Relaxed structures from a DFT study of atomic Si on the Al(111) surface; 2.0 Si atoms/nm²

They can include metastable forms, forms that only their symmetry keeps from distorting, and reference structures, such as a clean host or a free molecule. Many lattices were held, and may come from another functional. Learned potentials proposed many of the starting structures, and made any amorphous part.

A slab (42 Al and 1 Si atoms), relaxed in rev-vdW-DF2 with the first 14 atoms held:
43
Lattice="7.553 0 0 -3.7765 6.5411 0 0 0 25.2" pbc="T T F"
Al 4.316 0.623 5.5
Al -0.54 1.557 5.5
Al 2.158 2.492 5.5
Al 4.856 3.426 5.5
Al 0 4.361 5.5
Al 2.697 5.295 5.5
Al -2.158 6.23 5.5
Al 5.935 0.311 7.831
Al 1.079 1.246 7.831
Al 3.776 2.18 7.831
Al -1.079 3.115 7.831
Al 1.618 4.049 7.831
Al 4.316 4.984 7.831
Al -0.54 5.918 7.831
Al 0.001 0 10.132
Al 2.704 0.939 10.146
Al 5.388 1.872 10.146
Al 0.542 2.798 10.126
Al 3.238 3.731 10.146
Al -1.625 4.673 10.126
Al 1.083 5.612 10.126
Al 4.318 0.612 12.512
Al -0.546 1.552 12.522
Al 2.149 2.497 12.511
Al 4.865 3.432 12.511
Al 0 4.361 12.513
Al 2.707 5.293 12.522
Al -2.159 6.239 12.522
Al 3.777 2.181 14.827
Al -1.099 3.123 14.839
Al 1.622 4.028 14.838
Al -0.522 5.933 14.839
Al 5.922 0.316 14.851
Al 1.09 1.256 14.85
Al 4.32 4.971 14.851
Al 0.001 0.001 17.228
Al 2.619 0.857 17.188
Al 5.504 1.839 17.187
Al 0.516 2.815 17.203
Al 3.211 3.847 17.187
Al -1.596 4.687 17.204
Al 1.082 5.579 17.203
Si 3.778 2.182 18.947

A slab (42 Al and 1 Si atoms), relaxed in rev-vdW-DF2 with the first 14 atoms held:
43
Lattice="7.553 0 0 -3.7765 6.5411 0 0 0 25.2" pbc="T T F"
Al 4.316 0.623 5.5
Al -0.54 1.557 5.5
Al 2.158 2.492 5.5
Al 4.856 3.426 5.5
Al 0 4.361 5.5
Al 2.697 5.295 5.5
Al -2.158 6.23 5.5
Al 5.935 0.311 7.831
Al 1.079 1.246 7.831
Al 3.776 2.18 7.831
Al -1.079 3.115 7.831
Al 1.618 4.049 7.831
Al 4.316 4.984 7.831
Al -0.54 5.918 7.831
Al 2.694 0.934 10.137
Al 5.383 1.869 10.149
Al 0.532 2.796 10.129
Al 3.23 3.724 10.141
Al -1.63 4.662 10.124
Al 1.074 5.608 10.132
Al 3.772 6.532 10.128
Al 4.306 0.604 12.521
Al -0.549 1.554 12.527
Al 2.148 2.485 12.512
Al 4.846 3.418 12.509
Al -0.032 4.355 12.509
Al 2.706 5.281 12.503
Al -2.168 6.223 12.502
Al 5.928 0.289 14.794
Al 1.109 1.244 14.833
Al 3.771 2.192 14.838
Al 1.59 4.046 14.783
Al -1.104 3.139 14.851
Al 4.337 4.981 14.867
Al -0.556 5.934 14.875
Al 5.582 1.692 17.102
Al 0.529 2.795 17.149
Al 3.075 3.911 17.096
Al 0.145 0.022 17.209
Al 0.973 5.573 17.186
Al 2.789 1.042 17.364
Al -1.696 4.558 17.417
Si 4.311 2.792 18.899

A slab (42 Al and 1 Si atoms), relaxed in rev-vdW-DF2 with the first 14 atoms held:
43
Lattice="7.553 0 0 -3.7765 6.5411 0 0 0 25.2" pbc="T T F"
Al 4.316 0.623 5.5
Al -0.54 1.557 5.5
Al 2.158 2.492 5.5
Al 4.856 3.426 5.5
Al 0 4.361 5.5
Al 2.697 5.295 5.5
Al -2.158 6.23 5.5
Al 5.935 0.311 7.831
Al 1.079 1.246 7.831
Al 3.776 2.18 7.831
Al -1.079 3.115 7.831
Al 1.618 4.049 7.831
Al 4.316 4.984 7.831
Al -0.54 5.918 7.831
Al 2.705 0.937 10.133
Al 5.397 1.875 10.139
Al 0.539 2.805 10.133
Al 3.244 3.735 10.139
Al -1.62 4.667 10.138
Al 1.082 5.607 10.138
Al -3.773 6.536 10.13
Al 4.324 0.629 12.522
Al -0.532 1.568 12.519
Al 2.178 2.488 12.519
Al 4.866 3.426 12.51
Al 0.003 4.359 12.521
Al 2.711 5.29 12.521
Al -2.159 6.222 12.518
Al 5.935 0.322 14.815
Al 1.09 1.245 14.8
Al 1.646 4.049 14.816
Al -0.533 5.903 14.815
Al 3.798 2.186 14.861
Al -1.082 3.121 14.862
Al 4.327 4.971 14.862
Al 0.041 0.004 17.169
Al 2.698 0.95 17.168
Al 5.447 1.772 17.229
Al 0.548 2.778 17.168
Al 3.153 3.754 17.234
Al -1.538 4.748 17.234
Al 1.093 5.605 17.164
Si 4.872 3.421 19.008

A slab (42 Al and 1 Si atoms), relaxed in rev-vdW-DF2 with the first 14 atoms held:
43
Lattice="7.553 0 0 -3.7765 6.5411 0 0 0 25.2" pbc="T T F"
Al 4.316 0.623 5.5
Al -0.54 1.557 5.5
Al 2.158 2.492 5.5
Al 4.856 3.426 5.5
Al 0 4.361 5.5
Al 2.697 5.295 5.5
Al -2.158 6.23 5.5
Al 5.935 0.311 7.831
Al 1.079 1.246 7.831
Al 3.776 2.18 7.831
Al -1.079 3.115 7.831
Al 1.618 4.049 7.831
Al 4.316 4.984 7.831
Al -0.54 5.918 7.831
Al 0.001 0.01 10.12
Al 2.697 0.939 10.13
Al 5.395 1.874 10.142
Al 3.227 3.736 10.132
Al -1.62 4.667 10.131
Al 1.068 5.607 10.131
Al 0.539 2.809 10.151
Al 4.323 0.608 12.522
Al -0.54 1.561 12.523
Al 2.171 2.49 12.535
Al 4.865 3.426 12.518
Al -0.001 4.351 12.523
Al 2.705 5.305 12.494
Al -2.15 6.218 12.496
Al 1.09 1.193 14.794
Al 3.8 2.187 14.836
Al 1.626 4.083 14.799
Al 5.942 0.316 14.887
Al -1.071 3.115 14.885
Al 4.309 4.98 14.862
Al -0.536 5.898 14.884
Si 0.82 2.705 16.864
Al 2.721 0.92 17.191
Al 5.292 1.848 17.23
Al 3.201 3.77 17.171
Al -1.72 4.744 17.228
Al 7.507 0.071 17.259
Al 1.022 5.532 17.275
Al -0.5 3.046 19.022

A slab (42 Al and 1 Si atoms), relaxed in rev-vdW-DF2 with the first 14 atoms held:
43
Lattice="7.553 0 0 -3.7765 6.5411 0 0 0 25.2" pbc="T T F"
Al 4.316 0.623 5.5
Al -0.54 1.557 5.5
Al 2.158 2.492 5.5
Al 4.856 3.426 5.5
Al 0 4.361 5.5
Al 2.697 5.295 5.5
Al -2.158 6.23 5.5
Al 5.935 0.311 7.831
Al 1.079 1.246 7.831
Al 3.776 2.18 7.831
Al -1.079 3.115 7.831
Al 1.618 4.049 7.831
Al 4.316 4.984 7.831
Al -0.54 5.918 7.831
Al 7.548 0.001 10.149
Al 2.69 0.93 10.131
Al 5.393 1.861 10.13
Al 0.529 2.799 10.129
Al 3.235 3.745 10.125
Al -1.62 4.673 10.128
Al 1.076 5.607 10.142
Al 4.316 0.619 12.513
Al -0.551 1.544 12.522
Al 2.15 2.499 12.491
Al 4.863 3.41 12.491
Al -0.001 4.347 12.517
Al 2.691 5.292 12.524
Al -2.157 6.23 12.526
Al 1.075 1.273 14.801
Al 3.753 2.173 14.847
Al 4.321 4.928 14.777
Al -0.517 5.921 14.833
Al 5.933 0.307 14.883
Al -1.083 3.094 14.88
Al 1.612 4.047 14.89
Si -3.522 6.415 16.854
Al 2.636 0.954 17.161
Al 5.258 1.964 17.201
Al 3.168 3.795 17.246
Al -1.6 4.665 17.178
Al 0.454 2.718 17.299
Al 0.979 5.598 17.254
Al 6.52 0.346 19.006

A slab (42 Al and 1 Si atoms), relaxed in rev-vdW-DF2 with the first 14 atoms held:
43
Lattice="7.553 0 0 -3.7765 6.5411 0 0 0 25.2" pbc="T T F"
Al 4.316 0.623 5.5
Al -0.54 1.557 5.5
Al 2.158 2.492 5.5
Al 4.856 3.426 5.5
Al 0 4.361 5.5
Al 2.697 5.295 5.5
Al -2.158 6.23 5.5
Al 5.935 0.311 7.831
Al 1.079 1.246 7.831
Al 3.776 2.18 7.831
Al -1.079 3.115 7.831
Al 1.618 4.049 7.831
Al 4.316 4.984 7.831
Al -0.54 5.918 7.831
Al 7.547 0 10.128
Al 2.694 0.931 10.127
Al 5.394 1.868 10.141
Al 0.534 2.806 10.121
Al 3.236 3.739 10.117
Al -1.618 4.671 10.127
Al 1.085 5.611 10.133
Al 4.316 0.626 12.507
Al -0.526 1.569 12.509
Al 2.169 2.521 12.523
Al 4.854 3.431 12.518
Al 0.017 4.357 12.531
Al 2.689 5.297 12.521
Al -2.154 6.234 12.506
Al 5.937 0.299 14.809
Al 1.092 1.279 14.811
Al 3.773 2.19 14.836
Al -1.055 3.109 14.827
Si 1.642 4.065 14.8
Al 4.292 4.981 14.826
Al -0.522 5.919 14.809
Al 0.094 0.01 17.125
Al 1.046 5.551 17.088
Al 2.73 0.959 17.187
Al 5.407 1.921 17.17
Al 0.593 2.816 17.153
Al 3.253 3.77 17.196
Al -1.587 4.676 17.169
Al 5.96 0.187 19.269

A slab (42 Al and 1 Si atoms), relaxed in rev-vdW-DF2 with the first 14 atoms held:
43
Lattice="7.553 0 0 -3.7765 6.5411 0 0 0 25.2" pbc="T T F"
Al 4.316 0.623 5.5
Al -0.54 1.557 5.5
Al 2.158 2.492 5.5
Al 4.856 3.426 5.5
Al 0 4.361 5.5
Al 2.697 5.295 5.5
Al -2.158 6.23 5.5
Al 5.935 0.311 7.831
Al 1.079 1.246 7.831
Al 3.776 2.18 7.831
Al -1.079 3.115 7.831
Al 1.618 4.049 7.831
Al 4.316 4.984 7.831
Al -0.54 5.918 7.831
Al 7.546 0.004 10.147
Al 2.686 0.931 10.129
Al 5.39 1.864 10.131
Al 0.527 2.801 10.132
Al 3.233 3.748 10.123
Al -1.622 4.675 10.129
Al 1.075 5.609 10.142
Al 4.313 0.625 12.514
Al -0.55 1.549 12.525
Al 2.154 2.507 12.493
Al 4.859 3.416 12.494
Al -0.002 4.351 12.52
Al 2.69 5.298 12.525
Al -2.161 6.233 12.529
Al 1.075 1.284 14.795
Al 4.315 4.936 14.795
Al -0.529 5.926 14.832
Al 5.931 0.309 14.881
Al 3.756 2.178 14.862
Al -1.092 3.096 14.879
Al 1.614 4.056 14.892
Si -3.528 6.459 16.858
Al 2.635 0.974 17.169
Al 5.276 1.939 17.226
Al -1.633 4.663 17.186
Al 0.937 5.584 17.229
Al 0.457 2.74 17.268
Al 3.165 3.815 17.269
Al 6.47 0.204 19.015
